Relaxed structures from a DFT study of one Li atom on free-standing monolayer h-BN with a single N vacancy

They can include metastable forms and reference structures, such as a clean host or a free molecule. Learned potentials proposed many of the starting structures, and made any amorphous part.

A slab (B36LiN35), relaxed in r2SCAN+rVV10:
72
Lattice="14.9964 0 0 -7.4982 12.9873 0 0 0 14" pbc="T T F"
N 2.463 4.28 6.039
B 1.235 5.038 6.033
N 3.745 6.489 6.03
B 2.502 7.219 6.049
B 5.001 7.237 6.036
N 5.024 8.698 6.027
B 6.282 9.457 6.015
N 6.316 10.936 5.998
B 7.606 11.705 5.964
N 1.149 2.05 6.093
B 2.433 2.811 6.09
B -0.035 2.874 6.146
N -0.017 4.32 6.079
N 4.974 4.314 6.116
B 3.723 5.03 6.054
B 6.228 5.049 6.131
N 1.25 6.487 6.052
N 6.24 6.499 6.072
B 0.003 7.213 6.129
B 7.49 7.232 6.098
N 2.514 8.667 6.094
N 7.501 8.682 6.058
B 3.768 9.405 6.09
B 1.025 0.482 6.151
N 3.699 2.133 6.205
B 4.96 2.866 6.197
N 7.478 4.327 6.215
B -1.26 5.049 6.173
B 8.731 5.054 6.23
N -1.25 6.49 6.17
N 8.736 6.499 6.177
N 11.241 6.493 6.236
B -2.501 7.211 6.223
B 9.989 7.219 6.212
N -5.001 8.661 6.227
N 0.01 8.656 6.189
B 1.263 9.384 6.18
B 8.748 9.399 6.157
N -6.233 10.839 6.174
N 3.782 10.846 6.192
B 5.045 11.582 6.231
N 7.492 0 6.345
B 3.679 0.688 6.333
B 6.223 0.711 6.332
N 6.22 2.157 6.279
B 7.476 2.881 6.282
N 9.984 4.33 6.304
N 12.489 4.327 6.281
B 11.235 5.051 6.272
N -2.492 8.65 6.263
B -3.744 9.369 6.283
B -1.241 9.376 6.263
N -1.24 10.818 6.326
N 1.267 10.827 6.264
B -4.983 11.519 6.319
B 0.01 11.542 6.317
B 2.524 11.551 6.282
N 10.016 0.006 6.37
B 8.75 0.72 6.358
B 11.279 0.721 6.449
N 8.735 2.165 6.353
B 9.987 2.886 6.373
B 12.488 2.888 6.406
N -3.735 10.804 6.351
B -2.497 11.534 6.36
N -5.073 12.946 6.393
N -2.533 12.977 6.365
N 12.55 0.008 6.515
N -1.243 2.168 6.481
N 11.245 2.169 6.461
B 13.807 0.72 6.774
Li 0.312 1.676 8.036

A slab (B36LiN35), relaxed in r2SCAN+rVV10:
72
Lattice="14.9964 0 0 -7.4982 12.9873 0 0 0 14" pbc="T T F"
B 1.188 0.528 5.96
N 1.207 2.025 6.006
B 2.471 2.793 6.024
N 2.497 4.261 6.037
B 3.751 5.011 6.048
N 3.769 6.471 6.038
N 2.521 8.632 6.048
N 5.04 8.685 6.045
B 3.768 9.369 6.031
N 3.75 2.123 6.065
B 5 2.858 6.113
N 5.01 4.306 6.091
B 1.255 4.992 6.101
N 1.266 6.447 6.099
N 6.268 6.496 6.142
B 2.514 7.182 6.051
B 5.022 7.22 6.067
B 1.268 9.349 6.125
B 6.297 9.446 6.105
N 3.762 10.812 6.075
N 6.311 10.936 6.103
B 5.006 11.549 6.144
B 3.752 0.685 6.158
B 6.259 0.699 6.224
N 6.257 2.145 6.196
B 0.01 2.797 6.246
N 0.014 4.259 6.209
B 6.259 5.042 6.158
B 0.019 7.172 6.186
B 7.514 7.232 6.229
N 0.022 8.621 6.189
N 7.517 8.691 6.235
N 1.268 10.796 6.167
B 0.019 11.519 6.225
B 2.512 11.525 6.173
B 7.597 11.845 6.19
N -4.987 12.939 6.168
N -2.485 12.96 6.231
N 0.016 12.965 6.246
B 8.76 0.703 6.289
N 8.759 2.147 6.332
B 7.507 2.871 6.259
N 7.509 4.319 6.25
B -1.225 4.997 6.305
B 8.76 5.044 6.321
N -1.228 6.448 6.28
N 8.758 6.495 6.318
B -2.476 7.18 6.338
N -2.474 8.624 6.34
B -1.226 9.346 6.267
N -1.223 10.792 6.264
B -4.956 11.518 6.332
B -2.472 11.517 6.288
N 2.516 12.965 6.291
B 11.261 0.698 6.417
B 10.012 2.866 6.405
N 10.009 4.311 6.393
N 12.521 4.278 6.402
B 11.269 5.02 6.394
N -3.734 6.471 6.378
B 10.011 7.216 6.367
N -4.991 8.668 6.395
B -3.723 9.356 6.379
B 8.756 9.436 6.365
N -3.711 10.793 6.362
N -6.237 10.888 6.427
N 11.263 2.133 6.486
N 13.791 2.077 6.534
B 12.536 2.825 6.477
N 5.018 12.947 6.479
B 13.808 0.623 6.766
Li 6.189 11.837 8.04

A slab (B36LiN35), relaxed in r2SCAN+rVV10:
72
Lattice="14.9964 0 0 -7.4982 12.9873 0 0 0 14" pbc="T T F"
B 1.073 0.517 5.995
N 1.153 2.046 5.967
B 2.419 2.811 6.028
N 2.458 4.283 6.02
B 3.714 5.034 6.042
N 3.738 6.496 6.029
B 4.992 7.248 6.041
N 5.015 8.711 6.019
B 6.27 9.482 6.027
N 6.3 10.96 5.966
B 7.584 11.794 5.994
N 4.972 4.324 6.101
B 1.223 5.028 6.079
N 1.238 6.483 6.101
N 6.236 6.514 6.101
B 2.488 7.218 6.065
N 2.5 8.668 6.1
B 3.752 9.409 6.077
N 3.7 2.14 6.155
B -0.028 2.838 6.215
B 4.958 2.877 6.176
N -0.02 4.299 6.177
B 6.224 5.061 6.151
B -0.007 7.207 6.21
B 7.482 7.249 6.177
N 7.492 8.707 6.155
B 1.25 9.384 6.208
N 3.762 10.85 6.175
B 5.023 11.586 6.213
B 3.693 0.713 6.34
N 6.217 2.167 6.289
B 7.473 2.892 6.317
N 7.474 4.339 6.262
B -1.258 5.033 6.293
B 8.727 5.064 6.318
N -1.257 6.483 6.288
N 8.727 6.514 6.29
N -0.002 8.656 6.253
B -1.251 9.376 6.346
B 8.724 9.427 6.339
N 1.252 10.829 6.285
B 2.508 11.555 6.291
N 4.963 0.001 6.403
N 7.483 0.005 6.373
N 10 0.008 6.398
B 6.222 0.724 6.355
B 8.74 0.727 6.392
N 8.728 2.172 6.403
N 9.978 4.337 6.404
N 12.488 4.317 6.401
B 11.236 5.049 6.395
N 11.232 6.498 6.376
B -2.505 7.208 6.354
B 9.98 7.231 6.357
N -2.503 8.653 6.387
N 9.976 8.683 6.404
B -3.752 9.374 6.426
N -1.25 10.823 6.386
N -6.267 10.89 6.422
B -4.983 11.531 6.427
B -2.5 11.544 6.425
B 0 11.547 6.351
N -5.07 12.964 6.423
N 12.525 0 6.549
B 11.26 0.723 6.498
N 13.757 2.134 6.55
N 11.238 2.166 6.539
B 9.984 2.89 6.451
B 12.499 2.869 6.499
N -3.742 10.815 6.46
B 13.786 0.695 6.807
Li -6.616 12.477 8.034

A slab (B36LiN35), relaxed in r2SCAN+rVV10:
72
Lattice="14.9964 0 0 -7.4982 12.9873 0 0 0 14" pbc="T T F"
B 13.906 0.51 6
N -1.173 2.038 5.963
B 12.559 2.803 6.03
N 12.519 4.276 6.012
B 11.263 5.027 6.039
N 11.24 6.49 6.02
B 9.985 7.242 6.035
N 9.963 8.705 6.012
B 8.708 9.475 6.021
N -6.319 10.954 5.964
B 7.392 11.785 5.987
N 10.006 4.317 6.11
B -1.242 5.021 6.06
N -1.257 6.477 6.079
N 8.742 6.507 6.097
B -2.507 7.212 6.05
N -2.519 8.663 6.091
N 7.486 8.7 6.143
B -3.771 9.403 6.074
N 11.278 2.133 6.171
B 0.009 2.833 6.201
B 10.02 2.871 6.194
N 0.001 4.293 6.154
B 8.754 5.054 6.155
B -0.011 7.201 6.185
B 7.496 7.242 6.167
N -0.016 8.65 6.238
B -1.269 9.378 6.203
N -3.782 10.844 6.179
B -5.043 11.581 6.216
N 8.762 2.16 6.313
B 7.505 2.886 6.334
N 7.504 4.333 6.269
B 1.24 5.026 6.265
B 6.251 5.057 6.312
N 1.239 6.476 6.257
N 3.746 6.492 6.349
N 6.251 6.507 6.276
B 2.487 7.201 6.326
B 4.998 7.224 6.336
B 1.232 9.37 6.337
B 6.253 9.419 6.326
N -1.271 10.823 6.293
B -2.527 11.548 6.301
N 4.978 0.002 6.415
N 7.495 -0.001 6.398
B 6.237 0.72 6.413
B 8.756 0.717 6.381
B 11.286 0.707 6.357
N 6.25 2.166 6.42
N 2.49 4.311 6.377
N 5 4.33 6.396
B 3.742 5.042 6.373
N 2.484 8.646 6.368
N 5.001 8.676 6.385
B 3.733 9.368 6.413
N 1.231 10.816 6.393
N 6.248 10.882 6.413
B -0.019 11.541 6.366
B 2.481 11.537 6.436
B 4.964 11.524 6.429
N 2.517 12.981 6.425
N 5.053 12.957 6.434
B 3.717 0.717 6.506
N 1.221 2.13 6.539
N 3.739 2.161 6.539
B 2.479 2.863 6.487
B 4.994 2.884 6.454
N 3.723 10.807 6.461
N -5.047 12.982 6.554
B 1.19 0.692 6.806
Li 6.606 12.47 8.037

A slab (B36LiN35), relaxed in r2SCAN+rVV10:
72
Lattice="14.9964 0 0 -7.4982 12.9873 0 0 0 14" pbc="T T F"
Li -0.024 1.906 5.947
B 0.995 0.641 7.472
B 14.013 0.623 7.507
B 3.654 0.697 7.505
B 6.222 0.708 7.529
B 8.774 0.707 7.528
B 11.343 0.694 7.507
N -5.125 12.966 7.456
N -2.551 12.982 7.514
N -0.001 12.984 7.526
N 2.55 12.981 7.51
N 5.125 12.962 7.456
N 3.709 2.146 7.581
N 11.289 2.143 7.593
N 6.235 2.153 7.564
N 8.762 2.152 7.567
B 4.975 2.865 7.619
B 7.499 2.868 7.608
B 10.023 2.863 7.628
N -1.261 10.825 7.614
N 1.256 10.825 7.609
B -2.524 11.541 7.585
B -0.002 11.541 7.575
B 2.52 11.54 7.577
N 1.191 2.135 7.727
B 12.534 2.848 7.743
B 2.465 2.854 7.724
N 4.988 4.311 7.716
N 7.498 4.313 7.698
N 10.009 4.31 7.727
B 6.244 5.035 7.746
B -1.257 9.385 7.721
B 1.253 9.385 7.715
N -3.774 10.826 7.666
N 3.768 10.823 7.652
B 5.028 11.548 7.664
B -5.035 11.552 7.674
N -1.188 2.126 7.753
N -2.483 4.305 7.837
N 2.483 4.308 7.822
B 3.74 5.036 7.791
B 8.752 5.035 7.752
B 11.256 5.034 7.804
N 3.748 6.486 7.824
N 6.248 6.482 7.823
N 8.747 6.482 7.83
N 11.246 6.485 7.837
B -2.506 7.221 7.842
B 2.503 7.22 7.83
B 5.002 7.214 7.829
B 9.993 7.215 7.841
N -2.509 8.664 7.782
N -0.002 8.665 7.767
N 2.505 8.662 7.77
N 5.008 8.663 7.832
N 9.984 8.666 7.847
B -3.764 9.388 7.772
B 3.759 9.386 7.757
B 0.001 2.91 7.908
B -1.252 5.058 7.916
B 1.251 5.059 7.907
N -1.254 6.501 7.887
N 1.251 6.501 7.88
B -0.002 7.224 7.856
B 7.497 7.209 7.863
N 7.497 8.659 7.926
B 6.259 9.396 7.894
B 8.733 9.4 7.904
N 6.266 10.854 7.907
N 8.721 10.86 7.919
N 0 4.349 7.964
B 7.489 11.618 8.053

A slab (B36LiN35), relaxed in r2SCAN+rVV10:
72
Lattice="14.9964 0 0 -7.4982 12.9873 0 0 0 14" pbc="T T F"
Li 7.095 11.342 5.929
B 13.794 0.581 7.235
N 13.789 2.056 7.395
B 12.53 2.817 7.45
N -6.277 10.926 7.422
B 11.253 0.7 7.549
N 11.254 2.137 7.465
B 10.004 2.87 7.546
N 9.999 4.318 7.55
N 12.512 4.277 7.512
B 11.259 5.023 7.527
N 11.247 6.479 7.531
N -2.491 8.632 7.543
N -5.013 8.686 7.501
B -3.739 9.368 7.5
N -3.731 10.806 7.508
N 5.002 12.954 7.512
N 8.75 2.154 7.627
B -1.235 4.995 7.608
B 8.75 5.052 7.632
N -1.241 6.45 7.619
N 8.746 6.505 7.626
B -2.489 7.185 7.558
B 9.995 7.227 7.551
B -1.24 9.352 7.622
B 8.733 9.457 7.551
N -1.239 10.799 7.634
B -4.974 11.537 7.551
B -2.487 11.526 7.611
B 6.25 0.706 7.719
B 8.751 0.708 7.659
B 0.001 2.787 7.711
B 7.498 2.878 7.706
N 0.003 4.254 7.722
N 7.499 4.327 7.717
B 0.006 7.175 7.717
B 7.503 7.243 7.734
N 0.007 8.625 7.706
N 7.505 8.705 7.73
N 1.254 10.8 7.746
B 0.006 11.524 7.69
N -2.496 12.968 7.696
N 0.004 12.97 7.688
N 2.503 12.97 7.658
B 3.744 0.693 7.798
N 6.248 2.151 7.768
B 1.242 4.993 7.838
B 6.249 5.05 7.815
N 1.252 6.449 7.822
N 6.258 6.505 7.832
B 1.255 9.354 7.781
N 3.751 10.814 7.846
B 2.501 11.529 7.752
B 4.996 11.55 7.794
B 7.57 11.942 7.847
N -4.994 12.945 7.787
N 3.741 2.129 7.919
B 4.991 2.865 7.862
N 2.485 4.265 7.928
N 5 4.314 7.884
B 3.739 5.016 7.916
N 3.757 6.477 7.915
B 2.499 7.186 7.881
B 5.01 7.228 7.901
N 2.506 8.635 7.872
N 5.027 8.691 7.931
B 3.754 9.374 7.907
B 6.282 9.463 7.899
N 6.299 10.943 7.919
N 1.197 2.026 8.003
B 2.459 2.797 7.964
B 1.185 0.525 8.071

A slab (B36LiN35), relaxed in r2SCAN+rVV10:
72
Lattice="14.9964 0 0 -7.4982 12.9873 0 0 0 14" pbc="T T F"
Li 5.897 12.438 5.963
B 7.469 11.597 7.229
N 7.495 8.655 7.54
N 6.242 10.827 7.52
N 8.714 10.866 7.488
N -1.177 2.123 7.607
N -2.474 4.306 7.632
B -1.242 5.06 7.64
N 8.753 6.483 7.643
B 7.503 7.207 7.625
B 9.997 7.219 7.639
N 9.982 8.672 7.63
B 6.251 9.372 7.596
B 8.732 9.409 7.552
B 12.56 2.843 7.664
B 0.013 2.914 7.683
N 10.018 4.309 7.714
N 0.008 4.352 7.651
B 8.762 5.035 7.712
B 11.268 5.035 7.663
B 1.255 5.062 7.721
N -3.746 6.489 7.652
N -1.251 6.506 7.676
N 1.252 6.505 7.744
N 6.254 6.483 7.695
B -2.503 7.226 7.684
B -0.001 7.226 7.742
B 5.004 7.206 7.73
N -2.512 8.672 7.738
N 5.004 8.654 7.722
B -3.768 9.399 7.719
N 11.299 2.139 7.79
N 1.227 2.171 7.828
B 2.483 2.878 7.845
B 10.034 2.864 7.797
N 2.497 4.327 7.776
N 5 4.317 7.822
N 7.509 4.314 7.778
B 3.749 5.043 7.79
B 6.254 5.036 7.767
N 3.752 6.49 7.768
B 2.503 7.218 7.783
N -0.005 8.67 7.817
N 2.502 8.661 7.837
B -1.261 9.39 7.824
B 3.756 9.373 7.831
N -3.786 10.84 7.81
B -5.055 11.567 7.771
B 14.067 0.649 7.853
B 8.778 0.711 7.942
B 11.345 0.704 7.908
N 3.726 2.157 7.942
N 6.248 2.156 7.923
N 8.773 2.152 7.877
B 4.988 2.872 7.9
B 7.509 2.87 7.863
B 1.25 9.384 7.876
N -1.265 10.833 7.908
N 3.765 10.814 7.923
B -2.532 11.55 7.91
B 5.026 11.521 7.854
N 5.148 12.96 7.906
N 2.367 0.004 8.003
N 4.951 0.004 7.972
N 7.504 0.001 7.968
B 1.056 0.736 8.037
B 3.665 0.713 7.984
B 6.228 0.714 7.961
N 1.255 10.828 7.951
B -0.006 11.546 7.952
B 2.517 11.539 7.968
N 2.559 12.982 7.959
